Relaxed structures from a DFT study of these cases:
- MoOF4 adsorbed on methylated amorphous SiO2 (a model of SiOCH), with 2.8 Si-CH3 and 1.4 OH per nm²
- the reaction O-H* + MoOF4 → O-MoOF3* + HF on methylated amorphous SiO2 (a model of SiOCH), with 2.8 Si-CH3 and 1.4 OH per nm²
- the reaction MoOF4 → MoOF3* + F* (opening one of the surface's Si-O bonds) on methylated amorphous SiO2 (a model of SiOCH), with 2.8 Si-CH3 and 1.4 OH per nm²
- the reaction O-H* + MoOF4 → O-MoF4(OH)* on methylated amorphous SiO2 (a model of SiOCH), with 2.8 Si-CH3 and 1.4 OH per nm²

They can include metastable forms and reference structures, such as a clean host or a free molecule. Learned potentials proposed many of the starting structures, and made any amorphous part.

A slab (C4F4H20MoO57Si29), relaxed in r2SCAN+rVV10 with the first 34 atoms held:
115
Lattice="12.0481 0 0 -0.1842 12.0409 0 0 0 30" pbc="T T F"
H 6.495 8.504 6
H 1.397 2.37 6.221
H 5.891 4.253 6.189
H 11.44 11.547 6.236
O 0.269 11.59 6.618
O 0.771 2.226 6.933
O 8.161 3.645 7.092
H 10.634 4.226 7.212
Si 6.606 3.958 7.436
Si 6.571 8.685 7.449
Si 0.771 0.764 7.654
O 7.192 10.182 7.744
H 2.94 4.14 7.884
Si 9.444 3.98 8.027
O 5.941 2.668 8.148
O 7.549 7.546 8.092
O 5.076 8.57 8.086
O 2.237 0.405 8.21
O 6.488 5.182 8.481
O 9.145 0.083 8.704
O 11.695 0.874 8.784
O 9.067 5.368 8.81
O 3.884 10.753 8.875
O 9.703 2.679 8.951
Si 7.654 6.183 8.968
Si 7.948 10.878 9
Si 3.326 0.06 9.346
Si 10.2 1.178 9.301
Si 4.285 9.267 9.312
O 8.806 9.659 9.647
O 2.968 8.441 9.835
O 6.863 11.426 10.101
O 5.329 9.28 10.562
O 2.308 11.819 10.685
Si 3.012 4.296 9.329
O 3.008 5.891 9.457
O 4.472 1.164 9.66
Si 5.361 2.516 9.664
O 4.382 3.747 9.99
O 1.803 3.59 10.15
O 7.319 6.459 10.519
Si 2.854 7.019 10.573
O 6.541 2.628 10.789
O 10.326 1.094 10.906
Si 9.204 9.491 11.217
O 1.411 6.785 11.28
O 10.671 10.055 11.515
O 11.734 3.264 11.551
O 4.148 7.02 11.565
Si 1.31 3.309 11.671
O 9.029 7.975 11.718
Si 7.085 11.469 11.715
Si 10.464 2.349 11.919
O 9.033 3.162 11.869
Si 4.978 8.388 11.915
Si 7.568 2.419 12.023
Si 7.691 7.089 11.953
Si 2.02 0.282 12.143
O 7.923 0.853 12.068
O 8.173 10.358 12.099
O 1.969 1.919 12.217
O 0.332 11.818 12.378
O 6.421 7.956 12.513
O 1.704 4.572 12.638
Si 1.167 6.118 12.746
O 5.855 11.263 12.739
Si 11.431 10.608 12.829
O 3.994 9.215 12.882
O 8.03 5.963 13.036
O 2.785 11.582 13.218
O 11.706 6.104 13.348
O 10.742 1.838 13.421
O 0.217 9.338 13.358
O 7.027 2.787 13.508
H 9.186 3.876 13.747
O 1.931 7.178 13.725
O 10.4 11.277 13.926
Si 3.363 10.257 13.957
Si 1.127 8.46 14.38
Si 5.948 11.256 14.406
Si 10.241 0.725 14.471
O 9.131 4.247 14.638
Si 8.505 5.763 14.584
H 7.063 9.149 14.73
H 8.279 10.415 14.724
O 8.715 1.068 14.821
O 6.17 0.749 14.898
Si 7.298 1.905 14.886
Si 11.325 6.423 14.939
O 2.268 9.484 14.878
O 9.737 6.762 14.975
O 4.533 10.694 14.956
C 7.276 10.169 15.058
H 6.219 5.508 15.424
O 0.098 7.77 15.418
F 1.65 0.385 15.486
H 11.511 4.07 15.579
C 7.1 6.077 15.722
H 6.841 7.138 15.683
O 11.076 0.926 15.886
C 11.848 5.014 16.004
H 0.889 4.988 16.084
H 7.249 10.188 16.15
F -0.06 10.511 16.291
H 10.839 1.731 16.362
C 7.126 2.8 16.475
H 6.192 3.362 16.509
H 7.951 3.471 16.695
H 7.34 5.838 16.758
H 11.447 5.108 17.015
Mo 0.662 12.008 17.104
H 7.071 2.039 17.257
F 0.945 1.775 17.53
O 1.945 11.379 17.943
F 11.358 11.894 18.364

A slab (C4F4H20MoO57Si29), relaxed in r2SCAN+rVV10 with the first 34 atoms held:
115
Lattice="12.0481 0 0 -0.1842 12.0409 0 0 0 30" pbc="T T F"
H 6.495 8.504 6
H 1.397 2.37 6.221
H 5.891 4.253 6.189
H 11.44 11.547 6.236
O 0.269 11.59 6.618
O 0.771 2.226 6.933
O 8.161 3.645 7.092
H 10.634 4.226 7.212
Si 6.606 3.958 7.436
Si 6.571 8.685 7.449
Si 0.771 0.764 7.654
O 7.192 10.182 7.744
H 2.94 4.14 7.884
Si 9.444 3.98 8.027
O 5.941 2.668 8.148
O 7.549 7.546 8.092
O 5.076 8.57 8.086
O 2.237 0.405 8.21
O 6.488 5.182 8.481
O 9.145 0.083 8.704
O 11.695 0.874 8.784
O 9.067 5.368 8.81
O 3.884 10.753 8.875
O 9.703 2.679 8.951
Si 7.654 6.183 8.968
Si 7.948 10.878 9
Si 3.326 0.06 9.346
Si 10.2 1.178 9.301
Si 4.285 9.267 9.312
O 8.806 9.659 9.647
O 2.968 8.441 9.835
O 6.863 11.426 10.101
O 5.329 9.28 10.562
O 2.308 11.819 10.685
Si 3.011 4.295 9.332
O 3.003 5.89 9.471
O 4.472 1.164 9.661
Si 5.365 2.515 9.669
O 4.38 3.744 9.989
O 1.798 3.596 10.153
O 7.31 6.461 10.518
Si 2.856 7.024 10.579
O 6.534 2.631 10.807
O 10.321 1.082 10.904
Si 9.201 9.48 11.212
O 1.416 6.809 11.298
O 11.717 3.254 11.54
O 10.683 10.02 11.479
O 4.142 7.029 11.58
Si 1.287 3.308 11.666
O 9.021 7.967 11.72
Si 7.089 11.466 11.715
Si 10.459 2.324 11.933
O 9.036 3.152 11.872
Si 4.974 8.4 11.917
Si 7.571 2.414 12.039
Si 7.678 7.089 11.955
Si 2.004 0.288 12.134
O 7.923 0.849 12.064
O 8.178 10.354 12.094
O 1.957 1.923 12.215
O 0.319 11.815 12.34
O 6.412 7.964 12.517
O 1.662 4.574 12.643
Si 1.147 6.122 12.744
O 5.858 11.259 12.739
Si 11.423 10.601 12.79
O 3.974 9.242 12.863
O 8.006 5.965 13.043
O 11.676 6.172 13.322
O 0.246 9.338 13.311
O 2.737 11.61 13.26
O 10.759 1.81 13.42
O 7.062 2.773 13.535
H 9.191 3.87 13.74
O 1.904 7.148 13.773
O 10.391 11.236 13.881
Si 3.362 10.277 13.954
Si 1.138 8.479 14.346
Si 5.963 11.253 14.408
Si 10.307 0.694 14.508
O 9.176 4.269 14.621
Si 8.495 5.755 14.584
H 7.052 9.124 14.73
H 8.275 10.385 14.709
O 8.762 1.027 14.82
O 6.21 0.739 14.912
Si 7.364 1.874 14.907
Si 11.295 6.429 14.915
O 2.278 9.479 14.87
O 4.532 10.711 14.948
O 9.719 6.776 14.976
C 7.272 10.144 15.049
O 0.04 7.854 15.412
H 11.621 4.09 15.539
H 6.227 5.465 15.458
C 7.104 6.048 15.741
H 6.831 7.105 15.709
O 11.172 0.871 15.856
C 11.925 5.053 15.949
H 0.969 5.09 15.983
H 11.745 0.143 16.116
H 7.26 10.17 16.141
F 0.166 10.439 16.447
C 7.222 2.771 16.498
F 9.933 9.341 16.454
H 6.296 3.343 16.557
H 8.065 3.424 16.698
H 7.369 5.807 16.771
H 11.559 5.121 16.973
H 7.183 2.007 17.278
Mo 11.453 9.046 17.455
F 10.826 7.345 17.818
F 1.125 8.485 17.817
O 11.077 9.844 18.855

A slab (C4F4H20MoO57Si29), relaxed in r2SCAN+rVV10 with the first 34 atoms held:
115
Lattice="12.0481 0 0 -0.1842 12.0409 0 0 0 30" pbc="T T F"
H 6.495 8.504 6
H 1.397 2.37 6.221
H 5.891 4.253 6.189
H 11.44 11.547 6.236
O 0.269 11.59 6.618
O 0.771 2.226 6.933
O 8.161 3.645 7.092
H 10.634 4.226 7.212
Si 6.606 3.958 7.436
Si 6.571 8.685 7.449
Si 0.771 0.764 7.654
O 7.192 10.182 7.744
H 2.94 4.14 7.884
Si 9.444 3.98 8.027
O 5.941 2.668 8.148
O 7.549 7.546 8.092
O 5.076 8.57 8.086
O 2.237 0.405 8.21
O 6.488 5.182 8.481
O 9.145 0.083 8.704
O 11.695 0.874 8.784
O 9.067 5.368 8.81
O 3.884 10.753 8.875
O 9.703 2.679 8.951
Si 7.654 6.183 8.968
Si 7.948 10.878 9
Si 3.326 0.06 9.346
Si 10.2 1.178 9.301
Si 4.285 9.267 9.312
O 8.806 9.659 9.647
O 2.968 8.441 9.835
O 6.863 11.426 10.101
O 5.329 9.28 10.562
O 2.308 11.819 10.685
Si 3.009 4.299 9.331
O 3.007 5.893 9.469
O 4.473 1.163 9.664
Si 5.364 2.517 9.668
O 4.377 3.744 9.989
O 1.795 3.6 10.152
O 7.326 6.47 10.52
Si 2.853 7.023 10.583
O 6.537 2.636 10.801
O 10.324 1.082 10.906
Si 9.22 9.495 11.206
O 1.415 6.793 11.301
O 10.691 10.075 11.455
O 11.73 3.25 11.561
O 4.148 7.029 11.576
Si 1.302 3.318 11.673
O 9.044 7.983 11.72
Si 7.085 11.455 11.715
Si 10.465 2.323 11.938
O 9.038 3.143 11.872
Si 4.986 8.393 11.914
Si 7.567 2.418 12.037
Si 7.701 7.099 11.955
Si 2.045 0.302 12.143
O 7.891 0.845 12.077
O 8.194 10.364 12.089
O 1.98 1.933 12.215
O 0.377 11.804 12.409
O 6.428 7.971 12.514
O 1.697 4.576 12.646
O 5.863 11.197 12.749
Si 1.17 6.123 12.767
Si 11.437 10.598 12.789
O 3.989 9.236 12.866
O 8.032 5.977 13.041
O 2.846 11.663 13.246
O 0.211 9.299 13.274
O 10.752 1.797 13.425
O 11.718 6.12 13.385
O 7.057 2.785 13.53
O 1.946 7.185 13.744
H 9.206 3.886 13.765
Si 3.372 10.285 13.929
O 10.406 11.236 13.886
Si 1.121 8.478 14.338
Si 5.995 11.229 14.411
Si 10.282 0.688 14.51
H 8.297 10.367 14.539
O 9.162 4.279 14.646
Si 8.511 5.779 14.591
O 6.176 0.732 14.847
O 8.736 1.016 14.817
O 2.217 9.569 14.806
Si 7.336 1.868 14.892
H 7.096 9.136 14.907
Si 11.317 6.476 14.968
O 9.727 6.806 14.976
O 4.56 10.628 14.99
C 7.357 10.185 15.051
H 6.231 5.485 15.419
O 0.083 7.851 15.404
C 7.102 6.062 15.732
H 6.824 7.118 15.728
H 11.431 4.166 15.81
O 11.081 0.865 15.903
H 11.914 0.41 16.032
H 0.891 5.059 16.098
C 11.849 5.13 16.098
H 7.495 10.359 16.118
C 7.168 2.746 16.488
H 6.26 3.348 16.521
H 8.025 3.374 16.716
H 7.345 5.794 16.761
H 11.539 5.348 17.123
F 3.225 8.812 17.15
F 2.874 11.38 17.116
H 7.08 1.976 17.258
F 5.701 9.153 17.302
F 5.443 11.675 17.426
Mo 4.256 10.265 17.625
O 4.108 10.228 19.271

A slab (C4F4H20MoO57Si29), relaxed in r2SCAN+rVV10 with the first 34 atoms held:
115
Lattice="12.0481 0 0 -0.1842 12.0409 0 0 0 30" pbc="T T F"
H 6.495 8.504 6
H 1.397 2.37 6.221
H 5.891 4.253 6.189
H 11.44 11.547 6.236
O 0.269 11.59 6.618
O 0.771 2.226 6.933
O 8.161 3.645 7.092
H 10.634 4.226 7.212
Si 6.606 3.958 7.436
Si 6.571 8.685 7.449
Si 0.771 0.764 7.654
O 7.192 10.182 7.744
H 2.94 4.14 7.884
Si 9.444 3.98 8.027
O 5.941 2.668 8.148
O 7.549 7.546 8.092
O 5.076 8.57 8.086
O 2.237 0.405 8.21
O 6.488 5.182 8.481
O 9.145 0.083 8.704
O 11.695 0.874 8.784
O 9.067 5.368 8.81
O 3.884 10.753 8.875
O 9.703 2.679 8.951
Si 7.654 6.183 8.968
Si 7.948 10.878 9
Si 3.326 0.06 9.346
Si 10.2 1.178 9.301
Si 4.285 9.267 9.312
O 8.806 9.659 9.647
O 2.968 8.441 9.835
O 6.863 11.426 10.101
O 5.329 9.28 10.562
O 2.308 11.819 10.685
Si 3.012 4.305 9.328
O 3.034 5.9 9.465
O 4.476 1.16 9.662
Si 5.364 2.514 9.669
O 4.371 3.736 9.992
O 1.781 3.631 10.14
O 7.308 6.468 10.516
Si 2.853 7.024 10.581
O 6.536 2.636 10.805
O 10.323 1.085 10.904
Si 9.201 9.486 11.213
O 1.409 6.787 11.281
O 10.68 10.035 11.474
O 11.724 3.255 11.553
O 4.131 7.041 11.593
Si 1.295 3.326 11.658
O 9.018 7.974 11.724
Si 7.091 11.471 11.714
Si 10.466 2.325 11.937
O 9.043 3.154 11.874
Si 4.968 8.409 11.922
Si 7.575 2.421 12.036
Si 7.674 7.095 11.954
Si 2.001 0.307 12.123
O 7.923 0.854 12.062
O 8.179 10.36 12.098
O 1.983 1.937 12.164
O 0.313 11.843 12.335
O 6.408 7.971 12.52
O 1.687 4.576 12.643
Si 1.157 6.122 12.747
O 5.859 11.267 12.741
Si 11.435 10.609 12.779
O 3.977 9.268 12.867
O 8.003 5.966 13.035
O 11.694 6.133 13.343
O 0.28 9.359 13.276
O 2.728 11.647 13.276
O 10.754 1.802 13.426
O 7.065 2.777 13.533
H 9.216 3.886 13.739
O 1.93 7.173 13.734
O 10.411 11.233 13.889
Si 3.342 10.291 13.954
Si 1.131 8.478 14.34
Si 5.951 11.266 14.408
Si 10.298 0.687 14.51
O 9.165 4.271 14.624
Si 8.499 5.764 14.577
H 7.016 9.128 14.744
H 8.251 10.378 14.723
O 8.752 1.011 14.82
O 6.199 0.755 14.906
Si 7.366 1.882 14.903
F 1.692 2.172 14.909
Si 11.303 6.474 14.928
O 2.258 9.502 14.874
O 4.506 10.754 14.949
O 9.712 6.795 14.961
C 7.246 10.146 15.064
H 6.223 5.464 15.424
O 0.055 7.853 15.373
F 4.03 2.92 15.522
H 11.492 4.145 15.708
C 7.095 6.046 15.726
H 6.818 7.102 15.702
O 11.106 0.849 15.9
H 11.92 0.353 16.02
H 0.913 5.087 16.034
C 11.868 5.115 16.032
H 7.225 10.176 16.156
Mo 2.803 1.818 16.337
F 1.902 0.189 16.397
C 7.245 2.772 16.501
H 6.373 3.423 16.536
H 8.137 3.35 16.725
H 7.346 5.793 16.756
F 4.204 0.942 17.136
H 11.546 5.286 17.061
H 7.118 2.008 17.272
O 2.157 2.721 17.56

A slab (C4F4H20MoO57Si29), relaxed in r2SCAN+rVV10 with the first 34 atoms held:
115
Lattice="12.0481 0 0 -0.1842 12.0409 0 0 0 30" pbc="T T F"
H 6.495 8.504 6
H 1.397 2.37 6.221
H 5.891 4.253 6.189
H 11.44 11.547 6.236
O 0.269 11.59 6.618
O 0.771 2.226 6.933
O 8.161 3.645 7.092
H 10.634 4.226 7.212
Si 6.606 3.958 7.436
Si 6.571 8.685 7.449
Si 0.771 0.764 7.654
O 7.192 10.182 7.744
H 2.94 4.14 7.884
Si 9.444 3.98 8.027
O 5.941 2.668 8.148
O 7.549 7.546 8.092
O 5.076 8.57 8.086
O 2.237 0.405 8.21
O 6.488 5.182 8.481
O 9.145 0.083 8.704
O 11.695 0.874 8.784
O 9.067 5.368 8.81
O 3.884 10.753 8.875
O 9.703 2.679 8.951
Si 7.654 6.183 8.968
Si 7.948 10.878 9
Si 3.326 0.06 9.346
Si 10.2 1.178 9.301
Si 4.285 9.267 9.312
O 8.806 9.659 9.647
O 2.968 8.441 9.835
O 6.863 11.426 10.101
O 5.329 9.28 10.562
O 2.308 11.819 10.685
Si 3.008 4.296 9.331
O 2.999 5.892 9.458
O 4.473 1.164 9.66
Si 5.36 2.517 9.663
O 4.379 3.747 9.989
O 1.8 3.591 10.155
O 7.32 6.459 10.518
Si 2.852 7.02 10.575
O 6.543 2.634 10.786
O 10.323 1.094 10.908
Si 9.202 9.493 11.218
O 1.413 6.79 11.29
O 10.668 10.061 11.516
O 11.737 3.255 11.563
O 4.151 7.015 11.56
Si 1.313 3.309 11.678
O 9.029 7.977 11.719
Si 7.082 11.47 11.714
Si 10.466 2.341 11.929
O 9.036 3.158 11.879
Si 4.98 8.382 11.912
Si 7.566 2.422 12.022
Si 7.692 7.088 11.952
Si 2.022 0.284 12.142
O 7.917 0.855 12.068
O 8.171 10.36 12.1
O 1.98 1.921 12.219
O 0.329 11.827 12.363
O 6.422 7.954 12.513
O 1.701 4.574 12.644
O 5.852 11.261 12.736
Si 1.163 6.12 12.755
Si 11.433 10.619 12.824
O 3.994 9.204 12.881
O 8.031 5.959 13.032
O 2.792 11.574 13.207
O 0.226 9.35 13.346
O 10.74 1.83 13.433
O 11.702 6.108 13.357
O 7.014 2.791 13.503
O 1.924 7.18 13.738
H 9.204 3.876 13.759
O 10.41 11.281 13.933
Si 3.364 10.25 13.95
Si 1.122 8.47 14.379
Si 5.942 11.255 14.403
Si 10.223 0.724 14.48
O 9.123 4.247 14.648
Si 8.499 5.763 14.582
H 7.075 9.157 14.707
H 8.279 10.432 14.745
O 8.689 1.064 14.81
O 6.148 0.751 14.891
Si 7.275 1.906 14.878
Si 11.316 6.44 14.946
O 2.266 9.491 14.877
O 9.725 6.769 14.972
O 4.531 10.685 14.952
C 7.272 10.172 15.057
F 1.445 0.548 15.171
H 6.217 5.481 15.421
O 0.076 7.8 15.413
H 11.484 4.096 15.659
C 7.086 6.072 15.712
H 6.806 7.126 15.654
O 10.984 0.92 15.938
C 11.845 5.054 16.032
H 0.888 5.012 16.081
H 7.225 10.169 16.148
F 0.108 10.666 16.44
H 10.502 1.492 16.544
C 7.105 2.788 16.476
H 6.144 3.301 16.536
H 7.9 3.497 16.68
H 7.326 5.854 16.753
Mo 0.985 0.265 16.947
H 11.48 5.19 17.052
F 1.05 2.107 17.168
H 7.102 2.02 17.255
O 2.249 11.857 17.616
F 11.882 0.238 18.399

A slab (C4F3H19MoO57Si29), relaxed in r2SCAN+rVV10 with the first 34 atoms held:
113
Lattice="12.0481 0 0 -0.1842 12.0409 0 0 0 30" pbc="T T F"
H 6.495 8.504 6
H 1.397 2.37 6.221
H 5.891 4.253 6.189
H 11.44 11.547 6.235
O 0.269 11.591 6.618
O 0.771 2.226 6.933
O 8.161 3.645 7.092
H 10.633 4.226 7.212
Si 6.606 3.958 7.436
Si 6.571 8.685 7.449
Si 0.771 0.764 7.654
O 7.192 10.182 7.744
H 2.94 4.14 7.884
Si 9.444 3.98 8.027
O 5.941 2.668 8.148
O 7.549 7.546 8.092
O 5.076 8.57 8.086
O 2.237 0.405 8.21
O 6.488 5.182 8.481
O 9.145 0.083 8.704
O 11.695 0.874 8.784
O 9.067 5.368 8.81
O 3.884 10.753 8.875
O 9.703 2.679 8.951
Si 7.654 6.183 8.968
Si 7.948 10.878 9.001
Si 3.326 0.06 9.346
Si 10.2 1.178 9.301
Si 4.285 9.267 9.312
O 8.806 9.659 9.647
O 2.968 8.441 9.835
O 6.863 11.426 10.101
O 5.329 9.28 10.562
O 2.308 11.819 10.685
Si 3.016 4.299 9.331
O 3.007 5.893 9.472
O 4.471 1.165 9.661
Si 5.365 2.515 9.669
O 4.387 3.749 9.989
O 1.807 3.59 10.148
O 7.307 6.462 10.517
Si 2.847 7.025 10.584
O 6.534 2.621 10.81
O 10.329 1.093 10.903
Si 9.204 9.477 11.211
O 1.405 6.794 11.294
O 11.729 3.276 11.535
O 10.685 10.018 11.478
O 4.135 7.033 11.583
Si 1.303 3.318 11.665
O 9.018 7.966 11.719
Si 7.096 11.468 11.715
Si 10.466 2.353 11.909
O 9.035 3.163 11.861
Si 4.968 8.402 11.919
Si 7.576 2.412 12.036
Si 7.673 7.089 11.954
Si 2.005 0.29 12.135
O 7.943 0.848 12.064
O 8.183 10.355 12.095
O 1.955 1.924 12.214
O 0.315 11.822 12.341
O 6.41 7.967 12.516
O 1.696 4.575 12.639
O 5.868 11.272 12.744
Si 1.16 6.121 12.759
Si 11.439 10.589 12.785
O 3.98 9.253 12.866
O 8 5.963 13.038
O 0.26 9.344 13.315
O 2.735 11.614 13.263
O 10.759 1.831 13.402
O 11.702 6.108 13.364
O 7.074 2.758 13.539
H 9.208 3.898 13.726
O 1.93 7.172 13.745
O 10.387 11.239 13.866
Si 3.353 10.276 13.962
Si 10.29 0.698 14.439
Si 1.132 8.471 14.373
Si 5.962 11.249 14.411
O 9.159 4.268 14.617
Si 8.5 5.767 14.58
H 7.053 9.115 14.71
H 8.274 10.376 14.722
O 8.773 1.014 14.844
O 6.226 0.731 14.93
Si 7.368 1.875 14.917
Si 11.305 6.457 14.948
O 2.271 9.49 14.883
O 4.531 10.717 14.949
O 9.714 6.794 14.958
C 7.269 10.129 15.051
H 6.232 5.453 15.445
O 0.067 7.823 15.399
H 11.417 4.135 15.746
C 7.101 6.045 15.734
H 6.814 7.098 15.705
O 11.226 0.865 15.772
H 0.866 5.026 16.085
C 11.824 5.093 16.066
H 7.238 10.136 16.144
C 7.25 2.766 16.511
F 0.075 10.72 16.549
H 6.335 3.352 16.58
H 8.106 3.405 16.706
H 7.361 5.804 16.765
H 11.491 5.287 17.089
H 7.208 1.999 17.289
Mo 11.798 0.239 17.42
O 1.157 1.062 17.72
F 10.453 1.253 18.2
F 11.354 11.16 18.869

A slab (C4F3H19MoO57Si29), relaxed in r2SCAN+rVV10 with the first 34 atoms held:
113
Lattice="12.0481 0 0 -0.1842 12.0409 0 0 0 30" pbc="T T F"
H 6.495 8.504 6
H 1.397 2.37 6.221
H 5.891 4.253 6.189
H 11.44 11.547 6.236
O 0.269 11.59 6.618
O 0.771 2.226 6.933
O 8.161 3.645 7.092
H 10.634 4.226 7.212
Si 6.606 3.958 7.436
Si 6.571 8.685 7.449
Si 0.771 0.764 7.654
O 7.192 10.182 7.744
H 2.94 4.14 7.884
Si 9.444 3.98 8.027
O 5.941 2.668 8.148
O 7.549 7.546 8.092
O 5.076 8.57 8.086
O 2.237 0.405 8.21
O 6.488 5.182 8.481
O 9.145 0.083 8.704
O 11.695 0.874 8.784
O 9.067 5.368 8.81
O 3.884 10.753 8.875
O 9.703 2.679 8.951
Si 7.654 6.183 8.968
Si 7.948 10.878 9.001
Si 3.326 0.06 9.347
Si 10.2 1.178 9.301
Si 4.285 9.267 9.312
O 8.806 9.659 9.647
O 2.968 8.441 9.835
O 6.863 11.426 10.101
O 5.329 9.28 10.562
O 2.308 11.819 10.685
Si 3.016 4.302 9.328
O 3.026 5.897 9.459
O 4.475 1.161 9.66
Si 5.364 2.513 9.668
O 4.379 3.741 9.992
O 1.793 3.616 10.144
O 7.312 6.463 10.518
Si 2.857 7.021 10.575
O 6.535 2.623 10.807
O 10.327 1.092 10.905
Si 9.205 9.483 11.212
O 1.413 6.785 11.277
O 11.729 3.268 11.547
O 10.682 10.036 11.48
O 4.142 7.029 11.578
Si 1.304 3.319 11.663
O 9.024 7.97 11.72
Si 7.092 11.466 11.715
Si 10.465 2.346 11.917
O 9.034 3.16 11.865
Si 4.971 8.4 11.919
Si 7.573 2.411 12.034
Si 7.679 7.092 11.954
Si 2.012 0.296 12.137
O 7.936 0.846 12.066
O 8.181 10.355 12.096
O 1.974 1.93 12.185
O 0.32 11.832 12.35
O 6.414 7.967 12.515
O 1.69 4.575 12.643
Si 1.161 6.123 12.743
O 5.864 11.263 12.743
Si 11.438 10.603 12.788
O 3.98 9.24 12.873
O 8.007 5.968 13.04
O 2.75 11.608 13.249
O 11.697 6.13 13.337
O 0.249 9.346 13.312
O 10.747 1.829 13.415
O 7.068 2.759 13.535
H 9.18 3.888 13.729
O 1.932 7.174 13.73
O 10.394 11.245 13.883
Si 3.353 10.275 13.958
Si 1.133 8.469 14.356
Si 5.958 11.245 14.411
Si 10.277 0.699 14.461
O 9.149 4.263 14.62
Si 8.499 5.767 14.583
H 7.035 9.114 14.746
H 8.27 10.362 14.701
O 6.209 0.73 14.922
O 8.758 1.011 14.852
Si 7.351 1.873 14.913
Si 11.312 6.457 14.926
O 2.256 9.5 14.878
O 9.723 6.783 14.969
O 4.528 10.707 14.951
F 1.483 1.544 15.063
C 7.269 10.134 15.056
H 6.216 5.507 15.43
O 0.075 7.818 15.393
H 11.382 4.132 15.635
C 7.105 6.059 15.738
H 6.857 7.123 15.739
O 11.19 0.864 15.812
H 0.893 4.947 15.94
C 11.855 5.053 15.987
H 7.262 10.17 16.148
C 7.211 2.777 16.498
H 6.317 3.399 16.523
Mo 0.646 1.448 16.725
H 8.082 3.388 16.718
H 7.354 5.78 16.762
H 11.583 5.203 17.034
F 1.875 2.762 17.176
H 7.105 2.022 17.281
O 1.234 0.076 17.442
F 11.601 2.243 17.988

A slab (C4F4H20MoO57Si29), relaxed in r2SCAN+rVV10 with the first 34 atoms held:
115
Lattice="12.0481 0 0 -0.1842 12.0409 0 0 0 30" pbc="T T F"
H 6.495 8.504 6
H 1.397 2.37 6.221
H 5.891 4.253 6.189
H 11.44 11.547 6.235
O 0.269 11.591 6.618
O 0.771 2.226 6.933
O 8.161 3.645 7.092
H 10.633 4.226 7.212
Si 6.606 3.958 7.436
Si 6.571 8.685 7.449
Si 0.771 0.764 7.654
O 7.192 10.182 7.744
H 2.94 4.14 7.884
Si 9.444 3.98 8.027
O 5.941 2.668 8.148
O 7.549 7.546 8.092
O 5.076 8.57 8.086
O 2.237 0.405 8.21
O 6.488 5.182 8.481
O 9.145 0.083 8.704
O 11.695 0.874 8.784
O 9.067 5.368 8.81
O 3.884 10.753 8.875
O 9.703 2.679 8.951
Si 7.654 6.183 8.968
Si 7.948 10.878 9.001
Si 3.326 0.06 9.346
Si 10.2 1.178 9.301
Si 4.285 9.267 9.312
O 8.806 9.659 9.647
O 2.968 8.441 9.835
O 6.863 11.426 10.101
O 5.329 9.28 10.562
O 2.308 11.819 10.685
Si 3.012 4.3 9.327
O 3.018 5.896 9.451
O 4.473 1.162 9.66
Si 5.362 2.515 9.666
O 4.377 3.744 9.989
O 1.793 3.61 10.144
O 7.31 6.464 10.516
Si 2.852 7.018 10.569
O 6.534 2.629 10.8
O 10.32 1.091 10.905
Si 9.2 9.488 11.217
O 1.408 6.783 11.271
O 11.731 3.259 11.545
O 10.672 10.042 11.509
O 4.142 7.02 11.568
Si 1.305 3.314 11.663
O 9.021 7.973 11.72
Si 7.085 11.472 11.715
Si 10.459 2.347 11.917
O 9.032 3.164 11.858
Si 4.975 8.387 11.909
Si 7.569 2.42 12.031
Si 7.681 7.089 11.953
Si 2.006 0.298 12.135
O 7.924 0.853 12.066
O 8.172 10.359 12.099
O 1.986 1.93 12.188
O 0.305 11.858 12.339
O 6.413 7.962 12.515
O 1.69 4.574 12.637
Si 1.156 6.116 12.736
O 5.854 11.266 12.739
Si 11.437 10.629 12.804
O 3.977 9.225 12.861
O 8.007 5.961 13.033
O 11.696 6.136 13.337
O 0.293 9.388 13.304
O 2.724 11.583 13.25
O 10.73 1.839 13.418
O 7.053 2.778 13.525
H 9.203 3.895 13.747
O 1.935 7.173 13.713
Si 3.368 10.264 13.94
O 10.405 11.269 13.912
Si 1.135 8.462 14.333
Si 5.953 11.261 14.408
Si 10.251 0.725 14.473
O 9.144 4.273 14.634
Si 8.496 5.775 14.58
H 7.049 9.139 14.724
H 8.271 10.4 14.727
O 8.721 1.023 14.831
O 6.179 0.749 14.906
Si 7.323 1.892 14.905
Si 11.303 6.469 14.926
O 9.714 6.805 14.945
O 2.294 9.46 14.89
O 4.527 10.703 14.944
F 1.465 1.477 15.129
C 7.266 10.155 15.057
H 6.222 5.491 15.44
O 0.068 7.842 15.371
H 11.423 4.151 15.708
C 7.097 6.073 15.73
H 6.823 7.13 15.696
O 11.111 0.947 15.853
H 0.881 5.022 16.023
C 11.84 5.105 16.026
H 7.236 10.172 16.149
H 1.445 10.541 16.106
O 0.652 11.103 16.19
C 7.18 2.788 16.493
H 6.261 3.372 16.539
Mo 0.697 0.826 16.704
H 8.029 3.432 16.702
H 7.352 5.833 16.762
H 11.533 5.285 17.059
H 7.118 2.026 17.274
F 0.847 2.566 17.327
F 2.425 0.584 17.351
F 11.956 0.446 18.324
